Computed properties of CsRbZnFeH6 (P3m1)

CsRbZnFeH6 was derived from Rb2MgFeH6 (P-3m1; itself a constructed crystal) by replacing 50% of the Rb by Cs in an ordered pattern, then replacing Mg by Zn.

Our DFT code relaxed the cell in HSE06, with our DFT code's soft PAW datasets, plane waves to 420 eV, Gaussian smearing of 0.02 eV. That geometry also served for rSCAN (Quantum ESPRESSO). A copy was also relaxed with r2SCAN (our DFT code) and the machine-learned potential PET-OMat-S.

Computing times, on virtual CPUs of a shared AMD EPYC server
Method | k-points | One run
HSE06 (our DFT code) | 5×5×5 | 47 s on 2 CPUs
r2SCAN (our DFT code) | 5×5×5 | 24 s on 1 CPU
rSCAN (Quantum ESPRESSO) | 5×5×5 | not given
LMBJ (VASP) | 5×5×5 | not given
N12-SX (VASP) | 4×4×4 | not given
HSE06+BSE (VASP) | 5×5×5 | not given
PET-OMat-S | n/a | under 1 s on 1 CPU
PBEsol+DMFT (w2dynamics) | 8×6×6 | not given
One run is the wall time to compute the 10-atom cell from scratch, at fixed geometry with those k-points, plus any analysis of its bands, orbitals and charges, which differs between methods. Semilocal runs correct the energies, forces and stresses of N12-SX (VASP) for a coarse k-mesh, and a single run's time leaves them out. The time of a method with +BSE in its name includes its semilocal bands and screening, but not the run whose gap it borrows. DMFT's k-points and times are for primitive cells, which can have fewer atoms, and one run covers its bands and all the iterations of its loop.

The properties listed below are for a state with no moment on Fe.

Band gap (eV): HSE06 gives 3.78, r2SCAN gives 2.09, rSCAN gives 1.80
Formation energy (eV/atom): HSE06 gives −0.188, r2SCAN gives −0.233, PET-OMat-S gives −0.198
Volume per atom (Å³): HSE06 gives 15.01, r2SCAN gives 14.78, PET-OMat-S gives 15.40
Bulk modulus (GPa): HSE06 gives 27, r2SCAN gives 29, PET-OMat-S gives 25
Harmonic-mean electron mass (m_e): rSCAN gives 1.750
Shear modulus (GPa): HSE06 gives 16, r2SCAN gives 17, PET-OMat-S gives 15
Debye temperature from elasticity (K): HSE06 gives 274, r2SCAN gives 279, PET-OMat-S gives 263

In HSE06 the gap is nearly direct. The hybrid N12-SX in the program VASP disagrees on the harmonic-mean electron mass, giving 1.040 m_e. Dynamical mean-field theory (PBEsol+DMFT in w2dynamics; U = 6.6 eV and J = 0.82 eV on Fe d) describes the paramagnet at 600 K. Such results depend on U and J, and a gap is typically 0.6 eV off. The paramagnet is an insulator, whose states are 94% Fe d just below the gap and 40% just above. It has a gap of about 1.6 eV and no large unscreened d moment. Excitons were added by the Bethe-Salpeter equation (HSE06+BSE, in VASP), on r2SCAN bands moved rigidly to the gap of HSE06. In tests, such excitons' binding energies lay 10 to 90% above those of published calculations. The ions are held still. In a polar crystal their screening weakens the real binding, at times severalfold if it is well under 1 eV. HSE06's gap is often 1 to 3 eV too narrow in a wide-gap crystal, and about 1 eV in a thin film, which puts the excitons too low by as much, and an index up to 15% too high. In HSE06+BSE, the lowest direct exciton's binding energy is 2.16 eV and the lowest bright exciton's energy is 3.13 eV. The binding energy counts from the smallest direct gap, and that exciton is dark or weak.

At 0 K, PBEsol in our DFT code finds no imaginary vibration at the zone centre.

The crystal is trigonal, P3m1 (No. 156), with a = 6.119 Å, c = 4.628 Å. Its sites are H 3d (0.2538, 0.1269, 0.704), 3d (0.1268, 0.2535, 0.305); Zn 1a (0, 0, 0.005); Fe 1a (0, 0, 0.506); Cs 1c (2/3, 1/3, 0.234); Rb 1b (1/3, 2/3, 0.726).